Relaxed structures: AlAs0.0625P0.9375/Al0.75Ga0.25As0.0625P0.9375 on GaAs(110)

Each layer is strained to the substrate's lattice, and an alloy is one quasirandom cell.

Bulk Al0.75Ga0.25As0.0625P0.9375, strained in its (110) plane (12 Al, 1 As, 4 Ga and 15 P atoms), relaxed in r2SCAN+rVV10:
32
Lattice="7.9917 0 0 0 11.302 0 0 0 7.6059" pbc="T T T"
Al 4.042 0.019 0.948
Al 7.946 0.019 0.948
P 1.996 4.255 0.95
Al 0 5.635 0.949
Ga 3.997 5.635 0.947
P 5.996 4.254 0.952
As 1.998 9.914 0.958
P 5.994 9.904 0.954
P 4.003 1.44 2.861
P 7.984 1.441 2.86
Al 1.999 2.813 2.852
Al 5.992 2.817 2.859
P 4.004 7.067 2.861
P 7.983 7.069 2.858
Al 1.998 8.418 2.892
Al 5.993 8.456 2.854
P 5.994 4.259 4.749
P 1.998 4.257 4.754
Al 4.002 5.621 4.753
Al 7.986 5.627 4.754
P 1.999 9.902 4.752
P 5.993 9.903 4.751
Al 3.999 11.282 4.757
Al 7.989 11.282 4.756
P 4.002 1.441 6.647
P 7.986 1.442 6.647
Ga 5.992 2.824 6.647
P 4.002 7.066 6.645
P 7.986 7.068 6.649
Ga 1.998 8.428 6.623
Al 2 2.814 6.655
Ga 5.993 8.459 6.654

A superlattice of the two layers (56 Al, 4 As, 8 Ga and 60 P atoms), relaxed in r2SCAN:
128
Lattice="7.9917 0 0 0 11.302 0 0 0 30.4388" pbc="T T T"
P 2.006 4.27 0.941
P 5.986 4.269 0.947
Al 3.996 5.65 0.941
P 5.987 9.892 0.947
Al 0 11.245 0.9
Al 3.996 11.282 0.95
Al 0 5.638 0.954
P 2.005 9.895 0.955
As 0 1.433 2.844
P 3.996 1.429 2.854
Al 2.041 2.846 2.852
Al 5.951 2.844 2.853
P 0 7.08 2.856
P 3.997 7.081 2.853
Al 1.998 8.457 2.856
Al 5.994 8.457 2.854
P 2.005 4.266 4.764
P 5.987 4.267 4.764
Al 0 5.637 4.757
Al 3.996 5.645 4.762
P 2.005 9.896 4.761
P 5.987 9.896 4.761
Al 0 11.252 4.791
Al 3.996 11.287 4.759
P 0 1.429 6.659
P 3.996 1.431 6.659
Al 1.999 2.81 6.66
Al 5.992 2.81 6.658
P 0 7.08 6.659
P 3.996 7.083 6.659
Al 2.004 8.451 6.656
Al 5.988 8.452 6.659
P 2.005 9.897 8.548
Al 0 11.252 8.526
P 2.005 4.267 8.555
P 5.987 4.266 8.553
Al 0 5.638 8.561
Al 3.996 5.646 8.556
P 5.987 9.896 8.557
Al 3.996 11.287 8.558
As 0.001 1.431 10.475
P 3.995 1.427 10.465
Al 2.04 2.844 10.467
Al 5.952 2.842 10.462
P 0.001 7.083 10.462
P 3.995 7.084 10.465
Al 1.998 8.462 10.454
Al 5.994 8.46 10.466
P 2.006 4.271 12.376
P 5.986 4.272 12.364
Al 3.999 5.645 12.372
Al 7.989 5.636 12.361
P 2.006 9.893 12.361
P 5.985 9.893 12.38
Al 0 11.249 12.424
Al 3.997 11.287 12.373
Al 2.001 8.419 14.232
P 4.004 1.445 14.264
P 7.984 1.446 14.283
Al 2 2.816 14.273
Al 5.992 2.827 14.261
P 4.004 7.069 14.275
P 7.984 7.068 14.266
Al 5.991 8.455 14.281
Al 4.039 0.022 16.176
Al 7.948 0.024 16.189
P 1.994 4.251 16.179
P 5.997 4.251 16.177
Al 0 5.633 16.176
Ga 3.996 5.629 16.181
As 1.997 9.912 16.172
P 5.994 9.908 16.181
P 4.003 1.44 18.09
P 7.985 1.442 18.098
Al 1.999 2.812 18.083
Al 5.993 2.818 18.089
P 4.003 7.068 18.091
P 7.984 7.069 18.084
Al 1.998 8.422 18.115
Al 5.993 8.458 18.082
P 1.998 4.256 19.984
P 5.994 4.258 19.98
Al 4.002 5.622 19.982
Al 7.986 5.627 19.982
P 1.999 9.901 19.98
P 5.993 9.903 19.98
Al 3.999 11.282 19.984
Al 7.989 11.281 19.988
P 4.001 1.438 21.877
P 7.987 1.439 21.877
Al 1.999 2.813 21.884
Ga 5.993 2.821 21.879
P 4.002 7.065 21.874
P 7.986 7.066 21.879
Ga 1.999 8.427 21.853
Ga 5.993 8.458 21.883
Al 4.041 0.018 23.786
Al 7.946 0.017 23.782
P 1.996 4.254 23.785
P 5.996 4.254 23.791
Al 0 5.634 23.786
Ga 3.997 5.633 23.783
As 1.998 9.91 23.802
P 5.993 9.903 23.79
P 4.003 1.441 25.698
P 7.984 1.443 25.687
Al 1.999 2.812 25.686
Al 5.992 2.819 25.698
P 4.005 7.063 25.698
P 7.982 7.065 25.698
Al 1.998 8.415 25.739
Al 5.993 8.454 25.689
P 1.997 4.252 27.591
P 5.994 4.253 27.599
Al 3.999 5.622 27.593
Al 7.989 5.627 27.598
P 1.997 9.904 27.599
P 5.994 9.904 27.581
Al 3.998 11.282 27.59
Al 7.989 11.284 27.576
P 0.004 1.422 29.473
P 3.992 1.423 29.491
Al 1.999 2.807 29.49
Ga 5.993 2.802 29.495
P 0.001 7.077 29.491
P 3.995 7.079 29.478
Ga 2.001 8.457 29.494
Ga 5.991 8.456 29.482
